Relaxed structures from a DFT study of these cases:
- Fe on Ga's site with added H near the interface of amorphous SiO2 on amorphous InGaZnO4 (model 2)
- Fe on Ga's site near the interface of amorphous SiO2 on amorphous InGaZnO4 (model 2)

They can include metastable forms and reference structures, such as a clean host or a free molecule. Learned potentials proposed many of the starting structures, and made any amorphous part.

A periodic cell (FeGa19HIn20O150Si35Zn20, charge +3, net moment 3 μB), relaxed in r2SCAN:
246
Lattice="11 0 0 0 11 0 0 0 26.7144" pbc="T T T"
O 4.72 3.114 0.002
In 8.239 5.651 -0.002
O 1.274 6.977 0.1
In 10.96 9.142 0.139
Zn 8.937 1.193 0.238
O 6.934 1.383 0.197
O 3.58 9.151 0.162
Zn 10.673 3.461 0.58
O 7.204 3.874 0.583
O 6.639 6.841 0.737
Zn 5.816 0.062 0.918
O 6.786 9.429 0.897
Ga 2.544 10.585 1.128
O 9.677 10.625 1.075
Zn 2.763 7.701 1.218
O 9.881 7.933 1.483
Zn 2.327 2.645 1.683
Zn 10.992 6.333 1.658
O 9.51 2.432 1.813
O 3.88 6.302 1.761
O 1.508 9.177 1.829
O 4.208 0.09 1.851
O 0.938 4.189 1.954
O 9.108 5.403 2.049
O 1.598 0.918 2.155
In 8.479 9.282 2.271
Zn 10.553 0.815 2.464
In 5.69 6.69 2.607
In 7.922 3.497 2.668
O 3.351 3.375 3.097
O 1.196 6.777 3.174
In 2.768 5.358 3.274
O 7.447 7.751 3.371
O 6.595 2.108 3.471
Ga 4.532 10.27 3.51
Ga 1.545 8.554 3.642
O 8.941 10.901 3.61
O 6.806 5.163 3.65
Ga 8.533 6.18 3.658
In 0.113 3.622 3.786
O 3.47 8.773 3.756
O 6.351 10.237 3.769
Zn 4.769 2.463 3.973
Zn 1.923 0.824 4.208
O 0.198 1.655 4.309
O 9.225 4.052 4.425
O 4.424 6.293 4.443
O 3.835 0.666 4.505
Ga 7.29 0.725 4.489
O 0.823 9.988 4.63
O 1.551 4.654 5.14
Zn 6.87 8.766 5.121
Zn 10.088 0.086 5.171
O 9.441 6.767 5.164
Ga 5.782 5.253 5.361
Ga 3.734 7.763 5.507
O 4.665 3.693 5.641
O 1.801 7.803 5.628
O 8.661 1.313 5.701
O 6.637 6.905 5.991
O 4.986 9.106 6.005
O 6.19 0.994 6.214
Ga 2.829 3.645 6.155
In 0.349 6.316 6.206
O 8.282 9.629 6.184
O 2.49 1.817 6.413
In 4.269 0.152 6.545
In 9.13 3.261 6.462
O 7.202 4.481 6.471
Ga 1.09 9.472 6.497
Ga 8.273 6.15 6.595
O 10.987 10.992 6.901
Zn 6.162 2.795 7.077
O 4.04 6.677 7.062
O 9.785 5.209 7.247
O 2.646 10.002 7.33
Zn 7.816 0.36 7.37
Ga 0.961 1.44 7.46
Zn 5.66 7.738 7.51
O 10.871 8.354 7.492
O 10.891 2.904 7.552
Ga 9.055 8.848 7.642
O 2.649 4.132 7.911
O 7.943 2.3 8.062
O 8.217 7.244 8.161
H 6.914 4.861 8.344
O 1.147 6.178 8.271
Ga 3.025 5.945 8.387
O 5.182 3.477 8.58
O 4.468 0.719 8.659
Zn 0.194 4.46 8.717
Zn 3.331 2.482 8.778
O 8.337 10.056 8.874
O 5.442 8.785 9.034
O 1.677 1.404 9.175
In 3.572 9.742 9.202
O 6.982 5.117 9.285
Ga 0.671 7.853 9.273
O 2.603 7.856 9.618
Ga 8.689 6.13 9.685
Ga 8.449 2.753 9.781
O 4.091 5.701 9.897
Fe 5.446 4.299 10.094
O 9.427 4.384 10.114
O 0.423 9.603 10.094
O 9.774 1.535 10.243
O 10.259 7.099 10.168
Zn 9.717 10.577 10.188
In 6.965 8.903 10.397
Ga 0.541 1.978 10.491
In 5.14 1.194 10.644
O 3.995 2.997 10.707
O 1.014 3.801 10.73
O 6.9 2.514 10.794
O 7.838 7.05 11.086
O 3.544 10.657 11.13
Ga 3.674 7.093 11.165
O 6.141 10.582 11.412
Ga 2.688 3.987 11.58
O 8.671 9.657 11.641
In 1.559 10.129 11.743
O 5.757 4.772 11.805
Zn 10.493 4.655 11.861
O 5.29 7.889 11.898
O 0.894 1.114 12.059
In 9.665 7.88 12.195
O 2.9 5.715 12.258
O 2.69 8.289 12.311
Zn 6.892 3.357 12.644
O 10.79 6.27 12.786
In 6.693 6.406 12.76
In 4.309 9.573 12.925
In 7.488 10.992 12.868
Zn 1.446 7.03 13.22
O 2.641 3.342 13.297
O 0.296 9.056 13.29
O 6.124 1.813 13.436
O 8.07 4.708 13.424
O 10.346 3.496 13.562
O 9.028 0.793 13.825
In 0.938 2.12 13.846
O 8.171 7.558 13.793
O 2.431 10.501 13.807
In 3.45 5.008 14.245
O 5.686 10.495 14.212
O 5.275 6.157 14.373
Si 9.164 4.122 14.524
Si 1.121 9.836 14.484
Si 5.588 1.048 14.785
O 0.169 0.056 15.013
Si 9.532 0.027 15.143
O 2.171 6.456 15.072
O 4.108 1.501 15.23
O 8.831 9.578 15.207
Si 8.162 8.116 15.319
O 8.296 3.042 15.364
O 4.025 8.211 15.498
O 1.624 2.542 15.666
O 9.792 5.076 15.69
Si 5.288 7.187 15.661
O 6.593 8.096 15.745
O 1.437 8.875 15.728
O 6.591 1.23 16.04
Si 2.533 7.736 16.028
Si 3.124 2.408 16.141
O 3.87 3.956 16.14
O 9.177 0.817 16.49
Si 7.999 1.919 16.483
O 8.938 7.331 16.471
O 5.047 6.209 16.921
Si 9.372 5.885 17.047
Si 4.623 4.735 17.425
O 2.611 7.521 17.603
O 3.096 1.925 17.657
O 5.895 3.885 17.847
O 8.152 5.159 17.828
O 8.018 2.511 17.972
O 10.522 6.144 18.148
O 0.699 0.774 18.427
Si 7.386 3.898 18.49
O 3.603 4.823 18.642
Si 1.972 1.757 18.805
Si 2.579 7.912 19.18
O 1.364 3.175 19.276
O 9.829 9.77 19.294
O 2.983 9.45 19.445
Si 10.826 0.039 19.597
Si 10.84 6.54 19.701
O 1.115 7.523 19.712
O 2.865 1.074 19.971
O 3.631 7.03 20.011
O 7.37 3.907 20.098
Si 3.771 5.438 20.148
O 9.907 1.12 20.406
O 0.109 5.15 20.508
O 9.69 7.412 20.453
Si 2.545 10.59 20.52
Si 9.283 8.97 20.643
O 0.949 10.484 20.641
Si 1.234 3.99 20.668
O 5.23 5.207 20.724
O 2.635 4.726 21.037
O 7.698 9.007 21.031
Si 6.497 4.461 21.349
Si 9.382 0.567 21.845
O 0.956 2.887 21.823
O 9.818 9.955 21.886
O 7.762 0.501 21.979
O 3.196 10.47 21.967
O 7.366 5.519 22.18
O 5.926 3.27 22.286
Si 7.24 9.97 22.281
O 5.65 9.828 22.369
O 10.021 1.508 22.995
Si 4.397 10.6 23.007
Si 0.438 2.267 23.205
O 4.881 1.096 23.369
O 9.59 4.937 23.43
O 8.875 7.363 23.424
Si 8.243 5.86 23.48
Si 5.325 2.617 23.612
O 7.823 9.667 23.785
O 1.366 1.21 24.051
O 3.96 3.337 24.2
O 0.46 3.47 24.292
O 0.892 6.016 24.401
Si 8.874 8.621 24.436
O 3.862 9.914 24.37
Si 10.741 4.88 24.529
O 6.443 2.775 24.798
O 7.448 5.587 24.839
O 10.289 9.177 24.929
O 3.122 7.374 24.969
Si 3.994 8.684 25.38
Si 2.023 6.315 25.511
O 5.566 8.292 25.45
Si 1.165 1.252 25.662
Si 3.454 3.474 25.718
O 8.176 8.071 25.848
O 2.76 4.91 25.96
O 10.167 4.911 26.088
O 10.736 1.793 26.217
O 2.343 2.339 26.281
O 1.481 10.797 26.309
Si 6.323 2.837 26.409
Si 6.721 8.193 26.545

A periodic cell (FeGa19HIn20O150Si35Zn20, charge +2, net moment 2 μB), relaxed in r2SCAN:
246
Lattice="11 0 0 0 11 0 0 0 26.7144" pbc="T T T"
In 8.267 5.672 0.031
O 1.306 6.958 0.097
O 3.579 9.134 0.146
In 10.977 9.122 0.108
Zn 8.96 1.159 0.237
O 6.954 1.377 0.192
Zn 10.671 3.441 0.59
O 7.218 3.878 0.576
O 6.644 6.853 0.731
O 6.799 9.439 0.9
Zn 5.853 0.088 0.999
O 9.718 10.59 1.023
Ga 2.544 10.568 1.118
Zn 2.788 7.685 1.226
O 9.874 7.88 1.404
Zn 2.316 2.62 1.708
Zn 0.012 6.318 1.664
O 9.507 2.409 1.813
O 3.903 6.285 1.77
O 1.522 9.151 1.82
O 4.203 0.07 1.857
O 0.938 4.174 1.957
O 1.577 0.894 2.125
O 9.114 5.383 2.052
In 8.518 9.257 2.254
Zn 10.501 0.761 2.493
In 5.709 6.693 2.621
In 7.914 3.476 2.667
O 3.373 3.363 3.085
O 1.214 6.758 3.177
In 2.788 5.339 3.285
O 6.575 2.07 3.421
O 7.473 7.724 3.369
Ga 4.519 10.261 3.53
Ga 1.584 8.534 3.643
O 8.916 10.841 3.579
O 6.802 5.141 3.654
Ga 8.546 6.133 3.685
O 3.504 8.73 3.743
In 0.109 3.604 3.792
O 6.327 10.231 3.786
Zn 4.767 2.43 3.998
Zn 1.893 0.747 4.161
O 0.205 1.641 4.307
O 9.225 4.09 4.413
O 3.795 0.653 4.511
Ga 7.331 0.711 4.453
O 4.43 6.273 4.459
O 0.899 9.963 4.624
O 1.555 4.629 5.146
Zn 6.877 8.765 5.11
Zn 10.058 0.113 5.196
O 9.452 6.771 5.18
Ga 5.788 5.237 5.372
Ga 3.749 7.736 5.529
O 4.657 3.682 5.646
O 1.826 7.772 5.645
O 8.61 1.385 5.668
O 6.651 6.902 5.986
O 4.981 9.083 6.025
O 6.132 0.996 6.238
Ga 2.829 3.624 6.167
In 0.358 6.315 6.213
O 8.266 9.645 6.191
O 2.521 1.805 6.512
In 9.107 3.244 6.468
O 7.198 4.482 6.485
Ga 1.105 9.47 6.492
In 4.25 0.14 6.558
Ga 8.279 6.141 6.605
O 0.001 10.957 6.931
Zn 6.158 2.785 7.107
O 4.069 6.642 7.09
Zn 7.804 0.389 7.316
O 9.799 5.195 7.25
O 2.657 9.966 7.362
Ga 0.948 1.408 7.491
Zn 5.683 7.726 7.513
O 10.883 8.329 7.489
O 10.872 2.874 7.577
Ga 9.081 8.862 7.617
O 2.626 4.122 7.922
O 7.931 2.298 8.096
O 8.233 7.257 8.158
O 1.171 6.179 8.292
H 6.763 4.98 8.406
Ga 3.055 5.908 8.409
O 5.176 3.48 8.611
O 4.428 0.703 8.707
Zn 0.217 4.453 8.683
Zn 3.315 2.458 8.754
O 8.375 10.062 8.864
O 5.45 8.755 9.052
O 1.635 1.406 9.226
In 3.594 9.724 9.228
O 6.854 5.255 9.335
Ga 0.671 7.834 9.277
Ga 8.64 6.15 9.691
O 2.626 7.834 9.655
Ga 8.39 2.807 9.785
O 4.065 5.611 9.96
O 9.359 4.417 10.136
O 0.431 9.594 10.095
Fe 5.429 4.221 10.159
O 10.258 7.082 10.187
Zn 9.739 10.609 10.169
O 9.692 1.578 10.336
In 7.024 8.97 10.332
Ga 0.482 2.008 10.508
In 5.077 1.209 10.676
O 6.739 2.752 10.719
O 3.979 3.022 10.717
O 0.971 3.831 10.731
O 7.827 7.11 11.092
Ga 3.67 7.095 11.175
O 3.583 10.623 11.197
O 6.288 10.707 11.277
Ga 2.669 4.047 11.533
O 8.716 9.677 11.641
In 1.557 10.141 11.741
Zn 10.452 4.695 11.844
O 5.651 4.803 11.897
O 5.248 7.923 11.936
O 0.878 1.121 12.063
In 9.66 7.893 12.193
O 2.842 5.753 12.268
O 2.639 8.289 12.338
Zn 6.826 3.428 12.678
In 6.665 6.443 12.732
O 10.741 6.275 12.837
In 7.514 10.979 12.85
In 4.24 9.522 13.023
Zn 1.417 7.011 13.225
O 2.64 3.366 13.255
O 0.261 9.096 13.289
O 6.147 1.821 13.407
O 8.064 4.738 13.435
O 10.333 3.504 13.556
In 0.944 2.156 13.825
O 8.133 7.6 13.795
O 2.411 10.512 13.841
O 9.012 0.796 13.859
In 3.487 5.016 14.198
O 5.69 10.509 14.171
O 5.283 6.183 14.391
Si 9.16 4.136 14.518
Si 1.09 9.841 14.492
Si 5.6 1.061 14.75
O 0.161 0.06 15.054
O 2.189 6.436 15.074
Si 9.527 0.033 15.171
O 4.121 1.524 15.193
Si 8.141 8.131 15.327
O 8.831 9.583 15.254
O 8.287 3.064 15.371
O 4.008 8.235 15.483
O 1.638 2.56 15.647
O 9.803 5.074 15.693
Si 5.279 7.214 15.669
O 1.406 8.849 15.715
O 6.575 8.134 15.774
O 6.589 1.236 16.019
Si 2.519 7.728 16.015
Si 3.139 2.426 16.113
O 3.886 3.972 16.123
O 9.169 0.833 16.512
Si 7.99 1.931 16.478
O 8.909 7.318 16.468
O 5.028 6.243 16.933
Si 9.379 5.886 17.043
Si 4.621 4.755 17.412
O 3.112 1.932 17.628
O 2.609 7.529 17.593
O 5.904 3.922 17.834
O 8.182 5.155 17.852
O 7.992 2.509 17.974
O 10.542 6.167 18.128
O 0.719 0.775 18.404
Si 7.386 3.904 18.495
O 3.606 4.819 18.636
Si 1.991 1.76 18.779
Si 2.592 7.912 19.171
O 1.379 3.173 19.259
O 9.855 9.769 19.271
O 2.998 9.449 19.433
Si 10.844 0.044 19.576
Si 10.853 6.54 19.687
O 1.137 7.514 19.718
O 2.89 1.075 19.939
O 3.654 7.03 19.992
O 7.362 3.903 20.101
Si 3.776 5.436 20.141
O 9.921 1.125 20.378
O 9.703 7.416 20.435
O 0.106 5.141 20.482
Si 2.566 10.598 20.503
Si 9.299 8.975 20.621
O 0.969 10.498 20.622
Si 1.236 3.986 20.654
O 5.225 5.197 20.736
O 2.628 4.738 21.024
O 7.713 9.015 21.003
Si 6.491 4.445 21.36
Si 9.394 0.573 21.82
O 0.966 2.878 21.804
O 7.774 0.505 21.941
O 9.836 9.963 21.857
O 3.221 10.486 21.945
O 7.358 5.491 22.203
O 5.92 3.242 22.278
O 5.666 9.821 22.347
Si 7.256 9.974 22.26
O 10.03 1.511 22.969
Si 4.414 10.585 23.001
Si 0.449 2.265 23.195
O 4.908 1.071 23.383
O 9.605 4.952 23.428
O 8.844 7.367 23.398
Si 8.246 5.856 23.494
Si 5.339 2.598 23.621
O 7.852 9.687 23.758
O 1.373 1.207 24.037
O 3.971 3.313 24.199
O 0.47 3.472 24.269
O 3.858 9.879 24.339
O 0.911 6.005 24.4
Si 8.882 8.62 24.419
Si 10.753 4.877 24.533
O 6.464 2.772 24.793
O 7.476 5.585 24.863
O 10.315 9.138 24.887
O 3.149 7.347 24.954
O 5.58 8.302 25.44
Si 4.004 8.668 25.373
Si 2.047 6.297 25.51
Si 1.176 1.242 25.655
Si 3.47 3.453 25.722
O 8.173 8.095 25.828
O 2.782 4.892 25.953
O 10.18 4.897 26.086
O 10.748 1.793 26.195
O 2.357 2.322 26.273
O 1.502 10.783 26.281
Si 6.347 2.832 26.409
Si 6.729 8.209 26.546
O 4.741 3.096 26.709

A periodic cell (FeGa19HIn20O150Si35Zn20, charge +2, net moment 2 μB), relaxed in r2SCAN:
246
Lattice="11 0 0 0 11 0 0 0 26.7144" pbc="T T T"
In 8.268 5.663 0.025
O 1.308 6.955 0.087
O 3.587 9.134 0.137
In 10.979 9.121 0.097
Zn 8.958 1.156 0.225
O 6.95 1.37 0.193
Zn 10.677 3.433 0.582
O 7.219 3.872 0.568
O 6.65 6.852 0.716
O 6.804 9.435 0.897
Zn 5.856 0.082 1.015
O 9.72 10.589 1.013
Ga 2.552 10.563 1.105
Zn 2.789 7.682 1.212
O 9.885 7.883 1.401
Zn 2.328 2.62 1.698
Zn 0.01 6.311 1.653
O 9.504 2.403 1.798
O 3.906 6.286 1.758
O 1.525 9.148 1.806
O 4.201 0.064 1.864
O 0.946 4.167 1.945
O 9.116 5.387 2.047
O 1.577 0.892 2.103
In 8.526 9.256 2.247
Zn 10.496 0.765 2.482
In 5.716 6.691 2.601
In 7.921 3.473 2.662
O 3.379 3.363 3.081
O 1.214 6.75 3.166
In 2.799 5.34 3.28
O 6.576 2.078 3.429
O 7.481 7.721 3.363
Ga 4.517 10.267 3.544
O 6.804 5.142 3.63
Ga 1.571 8.529 3.626
O 8.919 10.84 3.577
Ga 8.55 6.118 3.697
O 3.491 8.738 3.737
In 0.137 3.607 3.791
O 6.329 10.242 3.781
Zn 4.769 2.442 4.021
Zn 1.894 0.724 4.114
O 0.226 1.643 4.301
O 9.25 4.086 4.395
O 4.439 6.286 4.442
O 3.782 0.662 4.519
Ga 7.33 0.719 4.461
O 0.891 9.961 4.607
Zn 6.896 8.752 5.077
Zn 10.077 0.124 5.182
O 1.561 4.636 5.157
O 9.421 6.755 5.211
Ga 5.798 5.239 5.353
Ga 3.736 7.748 5.5
O 1.809 7.774 5.63
O 8.624 1.372 5.672
O 4.644 3.714 5.651
O 6.652 6.889 5.995
O 4.978 9.104 5.989
O 6.134 1.036 6.247
Ga 2.837 3.66 6.196
In 0.326 6.331 6.211
O 8.23 9.633 6.207
O 7.233 4.438 6.383
In 9.133 3.235 6.462
Ga 1.109 9.461 6.482
In 4.257 0.17 6.57
O 2.589 1.837 6.595
Ga 8.25 6.079 6.653
O 0.02 10.952 6.915
Zn 6.2 2.853 7.146
O 4.059 6.682 7.07
Zn 7.797 0.393 7.315
O 9.811 5.17 7.277
Zn 5.669 7.807 7.44
O 2.662 9.963 7.358
Ga 0.981 1.377 7.496
O 10.912 2.849 7.541
O 10.863 8.332 7.481
Ga 9.056 8.834 7.614
O 2.592 4.171 7.959
O 7.953 2.299 8.101
O 8.224 7.221 8.191
O 1.178 6.224 8.271
Ga 3.066 5.983 8.418
O 5.145 3.451 8.629
Zn 0.43 4.4 8.581
O 4.441 0.662 8.726
Zn 3.326 2.453 8.744
O 8.38 10.05 8.863
O 5.46 8.695 9.067
O 1.639 1.407 9.241
H 6.234 6.059 9.174
In 3.609 9.705 9.228
Ga 0.663 7.842 9.273
O 6.78 5.309 9.45
Ga 8.674 6.143 9.729
O 2.639 7.816 9.65
Ga 8.375 2.792 9.801
O 4.164 5.677 9.912
O 0.453 9.601 10.077
Fe 5.424 4.218 10.172
O 9.251 4.41 10.227
O 10.276 7.083 10.212
Zn 9.748 10.595 10.165
O 9.682 1.564 10.342
In 7.043 8.99 10.333
Ga 0.466 1.998 10.511
In 5.057 1.205 10.692
O 6.712 2.756 10.723
O 3.955 3.019 10.725
O 0.942 3.827 10.708
O 7.842 7.139 11.108
Ga 3.681 7.083 11.18
O 3.595 10.591 11.212
O 6.314 10.728 11.257
Ga 2.624 3.993 11.55
O 8.732 9.687 11.649
In 1.564 10.136 11.741
Zn 10.414 4.684 11.848
O 5.593 4.78 11.954
O 5.247 7.914 11.952
O 0.887 1.121 12.067
O 2.834 5.718 12.224
In 9.662 7.896 12.221
O 2.629 8.259 12.342
Zn 6.814 3.422 12.685
In 6.672 6.425 12.721
In 7.52 10.983 12.85
O 10.729 6.258 12.852
In 4.228 9.487 13.056
Zn 1.421 6.959 13.208
O 2.615 3.351 13.276
O 0.247 9.109 13.268
O 6.154 1.807 13.413
O 8.058 4.729 13.439
O 10.322 3.49 13.562
In 0.92 2.136 13.846
O 8.126 7.59 13.807
O 2.408 10.489 13.847
O 9.022 0.788 13.867
In 3.539 4.998 14.155
O 5.692 10.496 14.167
O 5.303 6.181 14.395
Si 9.151 4.126 14.523
Si 1.081 9.82 14.485
Si 5.601 1.044 14.752
O 2.219 6.4 15.048
O 0.163 0.038 15.069
Si 9.528 0.022 15.18
O 4.121 1.51 15.188
Si 8.136 8.125 15.336
O 8.828 9.576 15.261
O 8.277 3.054 15.375
O 4.006 8.227 15.466
O 1.631 2.526 15.663
O 9.796 5.065 15.695
Si 5.282 7.21 15.672
O 1.389 8.799 15.686
O 6.572 8.135 15.791
O 6.588 1.216 16.023
Si 2.519 7.696 15.991
Si 3.14 2.416 16.109
O 3.888 3.962 16.107
O 9.171 0.827 16.518
Si 7.986 1.92 16.482
O 8.907 7.312 16.475
O 5.021 6.236 16.929
Si 9.376 5.878 17.044
Si 4.617 4.743 17.401
O 3.128 1.934 17.628
O 2.608 7.513 17.572
O 5.902 3.914 17.825
O 8.177 5.147 17.851
O 7.987 2.5 17.977
O 10.542 6.154 18.125
O 0.728 0.77 18.394
Si 7.381 3.897 18.492
O 3.605 4.806 18.628
Si 2 1.756 18.772
Si 2.595 7.902 19.149
O 1.384 3.167 19.254
O 9.857 9.767 19.259
O 3.001 9.441 19.409
Si 10.852 0.038 19.564
Si 10.857 6.534 19.681
O 1.142 7.506 19.702
O 2.895 1.066 19.933
O 3.659 7.023 19.97
O 7.358 3.897 20.098
Si 3.778 5.431 20.129
O 9.933 1.121 20.369
O 9.71 7.414 20.427
O 0.109 5.135 20.479
Si 2.571 10.584 20.486
Si 1.24 3.981 20.647
Si 9.305 8.973 20.61
O 0.975 10.482 20.607
O 5.225 5.195 20.73
O 2.63 4.737 21.017
O 7.719 9.012 20.993
Si 6.491 4.443 21.357
Si 9.401 0.57 21.808
O 0.972 2.874 21.798
O 9.842 9.961 21.845
O 7.78 0.503 21.927
O 3.228 10.464 21.928
O 7.36 5.49 22.196
Si 7.263 9.972 22.249
O 5.923 3.24 22.276
O 5.674 9.818 22.339
O 10.034 1.508 22.96
Si 4.416 10.577 22.987
Si 0.453 2.262 23.187
O 4.902 1.067 23.366
O 9.607 4.949 23.422
O 8.847 7.364 23.39
Si 8.249 5.854 23.488
Si 5.338 2.591 23.614
O 7.861 9.688 23.746
O 1.377 1.204 24.029
O 3.971 3.308 24.192
O 0.473 3.468 24.262
O 3.86 9.874 24.326
O 0.914 6.002 24.391
Si 8.888 8.62 24.409
Si 10.756 4.874 24.526
O 6.461 2.759 24.789
O 7.479 5.584 24.857
O 3.155 7.343 24.949
O 10.323 9.136 24.875
O 5.588 8.304 25.43
Si 4.01 8.666 25.363
Si 2.05 6.294 25.502
Si 1.179 1.238 25.646
Si 3.47 3.449 25.715
O 8.181 8.099 25.819
O 2.783 4.888 25.945
O 10.185 4.893 26.08
O 10.75 1.787 26.185
O 2.359 2.318 26.265
O 1.507 10.777 26.268
Si 6.345 2.825 26.406
Si 6.736 8.21 26.536
O 4.74 3.094 26.704

A periodic cell (FeGa19HIn20O150Si35Zn20), relaxed in r2SCAN:
246
Lattice="11 0 0 0 11 0 0 0 26.7144" pbc="T T T"
In 8.268 5.734 0.056
O 1.313 6.961 0.062
O 3.508 9.11 0.12
In 10.995 9.098 0.084
Zn 8.957 1.113 0.225
O 6.971 1.387 0.204
O 7.202 3.91 0.542
Zn 10.637 3.42 0.575
O 6.638 6.931 0.717
O 6.83 9.524 0.923
O 9.742 10.555 1.018
Ga 2.548 10.557 1.115
Zn 2.756 7.674 1.251
O 9.833 7.808 1.291
Zn 6.031 0.25 1.427
Zn 10.995 6.27 1.628
Zn 2.29 2.603 1.719
O 3.892 6.271 1.744
O 9.479 2.373 1.781
O 1.482 9.149 1.809
O 4.201 0.013 1.867
O 0.908 4.149 1.933
O 9.094 5.359 2.045
O 1.566 0.877 2.112
In 8.539 9.198 2.242
Zn 10.483 0.737 2.494
In 7.879 3.435 2.619
In 5.695 6.679 2.598
O 3.408 3.361 3.024
O 1.203 6.742 3.106
O 6.524 1.933 3.228
In 2.781 5.321 3.276
O 7.474 7.676 3.364
Ga 4.457 10.202 3.544
O 6.757 5.088 3.595
Ga 1.51 8.511 3.644
O 8.881 10.792 3.57
Ga 8.524 6.046 3.718
O 3.427 8.69 3.73
O 6.285 10.212 3.697
In 0.081 3.607 3.789
Zn 4.752 2.384 3.995
Zn 1.853 0.736 4.175
O 0.164 1.632 4.265
O 9.173 4.066 4.369
O 4.404 6.263 4.438
O 3.753 0.624 4.489
Ga 7.277 0.687 4.458
O 0.828 9.957 4.606
O 1.53 4.617 5.101
Zn 6.859 8.724 5.058
Zn 10.029 0.107 5.193
O 9.391 6.727 5.209
Ga 5.759 5.189 5.32
Ga 3.681 7.727 5.509
O 8.591 1.365 5.633
O 4.62 3.666 5.59
O 1.736 7.751 5.6
O 4.971 9.064 5.942
O 6.61 6.842 5.953
O 6.109 1.057 6.082
Ga 2.81 3.624 6.146
In 0.287 6.287 6.235
O 8.167 9.633 6.201
O 7.164 4.394 6.383
In 4.234 0.156 6.53
O 2.494 1.806 6.454
In 9.075 3.194 6.477
Ga 1.044 9.462 6.49
Ga 8.186 6.056 6.656
O 10.991 10.982 6.923
O 3.969 6.716 7.081
Zn 6.121 2.836 7.175
O 9.717 5.136 7.246
Zn 7.678 0.377 7.311
O 2.628 9.925 7.298
Zn 5.657 7.729 7.428
Ga 0.958 1.427 7.48
O 10.794 8.334 7.468
O 10.882 2.894 7.552
Ga 8.975 8.827 7.628
O 2.654 4.234 7.846
O 7.927 2.255 8.113
O 8.166 7.209 8.171
O 1.052 6.152 8.282
O 4.863 0.14 8.519
Ga 2.982 6.004 8.451
Zn 0.042 4.473 8.739
O 5.136 2.932 8.782
Zn 3.185 2.753 8.929
O 8.267 10.035 8.869
In 3.645 9.54 9.124
O 1.68 1.478 9.2
O 5.418 8.344 9.166
H 6.18 6.002 9.296
Ga 0.578 7.822 9.26
O 6.775 5.264 9.496
O 2.538 7.761 9.58
Ga 8.372 2.775 9.817
Ga 8.545 6.132 9.758
O 4.05 5.6 9.943
O 9.334 4.407 10.129
O 0.357 9.583 10.06
Zn 9.675 10.594 10.135
O 10.185 7.079 10.195
In 5.165 1.259 10.262
O 9.721 1.554 10.291
Fe 5.375 4.138 10.352
In 6.933 8.956 10.406
Ga 0.496 2.008 10.515
O 3.876 2.94 10.849
O 0.927 3.834 10.77
O 6.835 2.689 10.875
O 3.51 10.635 10.958
Ga 3.695 7.068 11.143
O 7.836 7.128 11.192
O 6.098 10.704 11.334
Ga 2.625 4.032 11.603
O 8.639 9.722 11.635
In 1.566 10.149 11.647
Zn 10.445 4.724 11.894
O 5.281 7.922 11.928
O 0.9 1.132 12.063
O 2.79 5.781 12.227
In 9.655 7.947 12.223
O 2.693 8.33 12.248
O 5.457 4.815 12.314
Zn 6.798 3.457 12.737
In 7.47 0.114 12.79
O 10.761 6.328 12.847
In 6.694 6.46 12.823
In 4.328 9.687 12.76
Zn 1.484 7.016 13.207
O 0.305 9.141 13.234
O 2.645 3.449 13.353
O 8.12 4.749 13.476
O 6.273 1.837 13.553
O 10.353 3.469 13.58
O 2.484 10.549 13.747
In 1.016 2.164 13.843
O 9.032 0.707 13.871
O 8.157 7.668 13.874
In 3.809 5.083 14.008
O 5.685 10.507 14.168
Si 1.18 9.872 14.417
Si 9.187 4.098 14.547
O 5.426 6.369 14.54
Si 5.649 1.025 14.816
O 0.254 0.09 15.01
O 2.409 6.492 14.977
Si 9.621 0.013 15.177
O 4.189 1.556 15.247
O 8.285 3.044 15.403
Si 8.223 8.157 15.415
O 9.054 9.531 15.41
O 1.49 8.865 15.635
O 1.678 2.533 15.694
O 9.866 4.995 15.742
O 4.105 8.347 15.721
Si 5.381 7.352 15.836
Si 2.601 7.748 15.987
O 6.69 8.263 15.961
O 6.648 1.13 16.098
Si 3.2 2.507 16.104
O 3.965 4.044 16.086
O 9.275 0.855 16.505
Si 8.035 1.884 16.496
O 8.95 7.238 16.506
Si 9.441 5.824 17.073
O 5.143 6.3 17.054
Si 4.689 4.788 17.395
O 3.186 2.049 17.644
O 2.507 7.473 17.57
O 5.955 3.915 17.82
O 8.267 5.095 17.919
O 8.021 2.455 18.003
O 10.607 6.132 18.155
O 0.771 0.811 18.369
Si 7.42 3.857 18.507
O 3.662 4.804 18.623
Si 2.042 1.804 18.749
Si 2.588 7.9 19.126
O 9.89 9.796 19.229
O 1.397 3.189 19.274
O 2.998 9.446 19.364
Si 10.883 0.074 19.526
Si 10.884 6.542 19.704
O 1.163 7.519 19.768
O 2.931 1.078 19.9
O 3.682 7.043 19.937
O 7.358 3.859 20.118
Si 3.812 5.452 20.108
O 9.956 1.152 20.331
O 9.72 7.439 20.411
Si 2.593 10.597 20.442
O 0.128 5.154 20.527
Si 9.327 9.003 20.577
O 0.996 10.519 20.58
Si 1.271 4.005 20.663
O 5.253 5.229 20.736
O 2.664 4.766 21.007
O 7.739 9.048 20.957
Si 6.494 4.436 21.362
Si 9.417 0.6 21.767
O 1.018 2.897 21.817
O 9.861 9.994 21.81
O 7.793 0.535 21.876
O 3.256 10.458 21.88
O 7.367 5.468 22.216
Si 7.282 10.005 22.217
O 5.892 3.243 22.275
O 5.695 9.83 22.328
O 10.041 1.536 22.923
Si 4.418 10.568 22.97
Si 0.462 2.276 23.188
O 4.893 1.06 23.355
O 9.62 4.99 23.428
O 8.808 7.396 23.379
Si 8.249 5.872 23.502
Si 5.325 2.584 23.617
O 7.896 9.746 23.708
O 1.37 1.207 24.026
O 3.959 3.295 24.196
O 0.454 3.473 24.268
O 3.826 9.854 24.286
O 0.937 5.995 24.382
Si 8.878 8.652 24.399
Si 10.76 4.89 24.539
O 6.459 2.75 24.779
O 7.495 5.61 24.878
O 3.188 7.323 24.926
O 10.329 9.128 24.856
O 5.578 8.387 25.45
Si 3.99 8.677 25.363
Si 2.073 6.294 25.495
Si 1.171 1.236 25.648
Si 3.469 3.438 25.725
O 8.145 8.177 25.799
O 2.792 4.884 25.944
O 10.183 4.911 26.086
O 10.734 1.777 26.167
O 2.345 2.319 26.26
O 1.503 10.78 26.265
Si 6.354 2.824 26.401
Si 6.724 8.312 26.562
O 4.745 3.081 26.695
